Relaxed point defects in Zr7Ba2O16 (P63/m)

Each is one defect in a periodic cell, named by the atoms that it adds and removes. Nearby atoms may have rearranged, and its site needn't be the most stable one. Unless it was free, the lattice is the bulk crystal's, which may come from another functional.

One interstitial He atom (Ba4HeO32Zr14), relaxed in r2SCAN with the lattice free:
51
Lattice="3.2184 5.5774 -0.011 3.2208 -5.5788 0.0055 0.0156 0.027 -18.4154" pbc="T T T"
O 2.439 -3.425 -17.602
O 5.113 -1.754 -17.612
O 2.299 -0.268 -17.611
Zr 4.441 0.215 -17.021
Zr 1.262 1.715 -17.024
Zr 4.125 3.76 -17.025
O 0.054 0.044 -16.487
O 3.289 1.899 -16.522
He 5.283 1.625 -15.24
O 4.194 -3.243 -15.088
O 1.58 -1.782 -15.081
O 4.061 -0.404 -15.106
Zr 3.268 -1.84 -13.795
Ba 0.059 -0.023 -13.768
Ba 3.233 1.866 -13.775
O 4.114 -3.303 -12.486
O 1.584 -1.902 -12.484
O 4.07 -0.392 -12.496
O 0.037 -0.006 -11.111
O 3.254 1.854 -11.076
Zr 4.432 0.192 -10.565
Zr 1.225 1.673 -10.569
Zr 4.114 3.704 -10.573
O 2.403 -3.49 -9.972
O 5.088 -1.789 -9.979
O 2.28 -0.313 -9.979
O 4.238 0.308 -8.396
O 1.425 1.785 -8.396
O 4.111 3.481 -8.4
Zr 2.406 -3.71 -7.797
Zr 5.289 -1.676 -7.804
Zr 2.084 -0.194 -7.804
O 3.26 -1.859 -7.297
O 0.04 0.001 -7.256
O 2.449 0.395 -5.884
O 4.937 1.89 -5.886
O 2.398 3.297 -5.888
Ba 3.261 -1.856 -4.583
Ba 0.041 0.006 -4.583
Zr 3.262 1.864 -4.585
O 2.45 0.398 -3.29
O 4.935 1.898 -3.289
O 2.397 3.303 -3.295
O 3.264 -1.85 -1.871
O 0.042 0.012 -1.915
Zr 2.413 -3.697 -1.351
Zr 5.294 -1.663 -1.368
Zr 2.085 -0.187 -1.367
O 4.247 0.316 -0.773
O 1.435 1.795 -0.783
O 4.115 3.499 -0.787
